Relaxed structures from a DFT study of one C atom on free-standing graphene with a single C vacancy

They can include metastable forms, forms that only their symmetry keeps from distorting, and reference structures, such as a clean host or a free molecule. Many lattices were held, and may come from another functional. Learned potentials proposed many of the starting structures, and made any amorphous part.

A sheet (72 C atoms), relaxed in r2SCAN+rVV10:
72
Lattice="14.7365 0 0 -7.3683 12.7622 0 0 0 14" pbc="T T F"
C -0.001 0 0.002
C 2.455 0 0.002
C 4.911 0 0.002
C 7.367 0 0.002
C 9.823 0 0.002
C 12.279 0 0.002
C -0.001 1.418 0.002
C 2.455 1.418 0.002
C 4.911 1.418 0.002
C 7.367 1.418 0.002
C 9.823 1.418 0.002
C 12.279 1.418 0.002
C -1.23 2.127 0.002
C 1.227 2.127 0.002
C 3.683 2.127 0.002
C 6.139 2.127 0.002
C 8.595 2.127 0.002
C 11.051 2.127 0.002
C -1.229 3.545 0.002
C 1.227 3.545 0.002
C 3.683 3.545 0.002
C 6.139 3.545 0.002
C 8.595 3.545 0.002
C 11.051 3.545 0.002
C -2.458 4.254 0.002
C -0.001 4.254 0.002
C 2.455 4.254 0.002
C 4.911 4.254 0.002
C 7.367 4.254 0.002
C 9.823 4.254 0.002
C -2.457 5.672 0.002
C -0.001 5.672 0.002
C 2.455 5.672 0.002
C 4.911 5.672 0.002
C 7.367 5.672 0.002
C 9.823 5.672 0.001
C -3.686 6.381 0.001
C -1.23 6.381 0.002
C 1.227 6.381 0.002
C 3.683 6.381 0.002
C 6.139 6.381 0.002
C 8.595 6.381 0.001
C -3.685 7.799 0.001
C -1.229 7.799 0.002
C 1.227 7.799 0.002
C 3.683 7.799 0.002
C 6.139 7.799 0.002
C 8.595 7.799 0.001
C -4.914 8.508 0.001
C -2.458 8.508 0.002
C -0.001 8.508 0.002
C 2.455 8.508 0.002
C 4.911 8.508 0.002
C 7.367 8.508 0.002
C -4.913 9.926 0.002
C -2.457 9.926 0.002
C -0.001 9.926 0.002
C 2.455 9.926 0.002
C 4.911 9.926 0.002
C 7.367 9.926 0.002
C -6.142 10.636 0.002
C -3.686 10.635 0.002
C -1.229 10.635 0.002
C 1.227 10.635 0.002
C 3.683 10.635 0.002
C 6.139 10.635 0.002
C -6.141 12.053 0.002
C -3.685 12.053 0.002
C -1.229 12.053 0.002
C 1.227 12.053 0.002
C 3.683 12.053 0.002
C 6.139 12.053 0.002

A sheet (71 C atoms, net moment 2 μB), relaxed in r2SCAN+rVV10:
71
Lattice="14.7365 0 0 -7.3683 12.7622 0 0 0 14" pbc="T T F"
C 4.897 0.003 0.02
C 7.369 0.011 0.019
C 9.843 0.018 0.019
C 12.34 0.034 0.019
C 2.425 1.415 0.02
C 4.893 1.421 0.021
C 7.358 1.427 0.021
C 9.817 1.433 0.02
C -0.063 1.501 0.02
C 12.264 1.455 0.02
C 1.187 2.119 0.02
C 3.652 2.123 0.021
C 6.123 2.131 0.021
C 8.587 2.136 0.021
C 11.044 2.146 0.02
C -1.253 2.173 0.02
C 3.665 3.549 0.021
C -1.243 3.589 0.021
C 1.207 3.556 0.021
C 6.125 3.55 0.022
C 8.586 3.555 0.022
C 11.043 3.568 0.021
C -2.47 4.284 0.021
C -0.009 4.279 0.021
C 2.441 4.263 0.021
C 4.895 4.258 0.022
C 7.356 4.26 0.023
C 9.815 4.267 0.022
C -2.46 5.696 0.022
C -0.001 5.697 0.021
C 2.451 5.686 0.021
C 4.902 5.679 0.022
C 7.36 5.678 0.023
C 9.82 5.683 0.022
C -3.688 6.394 0.022
C -1.228 6.402 0.021
C 1.228 6.402 0.02
C 3.682 6.398 0.021
C 6.132 6.388 0.022
C 8.591 6.387 0.023
C -3.679 7.806 0.022
C -1.222 7.817 0.02
C 1.235 7.821 0.019
C 3.692 7.822 0.02
C 6.137 7.805 0.021
C 8.599 7.799 0.022
C -4.906 8.503 0.021
C -2.451 8.52 0.02
C 0.007 8.527 0.019
C 2.466 8.532 0.019
C 4.924 8.534 0.02
C 7.368 8.51 0.021
C -4.896 9.912 0.02
C -2.448 9.935 0.02
C 0.01 9.944 0.019
C 2.471 9.949 0.018
C 7.379 9.91 0.02
C 4.937 9.963 0.019
C -3.682 10.637 0.02
C -1.223 10.647 0.019
C 8.608 10.611 0.02
C 1.241 10.653 0.018
C 3.709 10.663 0.018
C 6.187 10.685 0.019
C -6.121 11.978 0.019
C -3.702 12.051 0.02
C -1.232 12.063 0.019
C 1.241 12.07 0.019
C 3.72 12.077 0.018
C 6.185 12.088 0.018
C -4.958 12.752 0.02
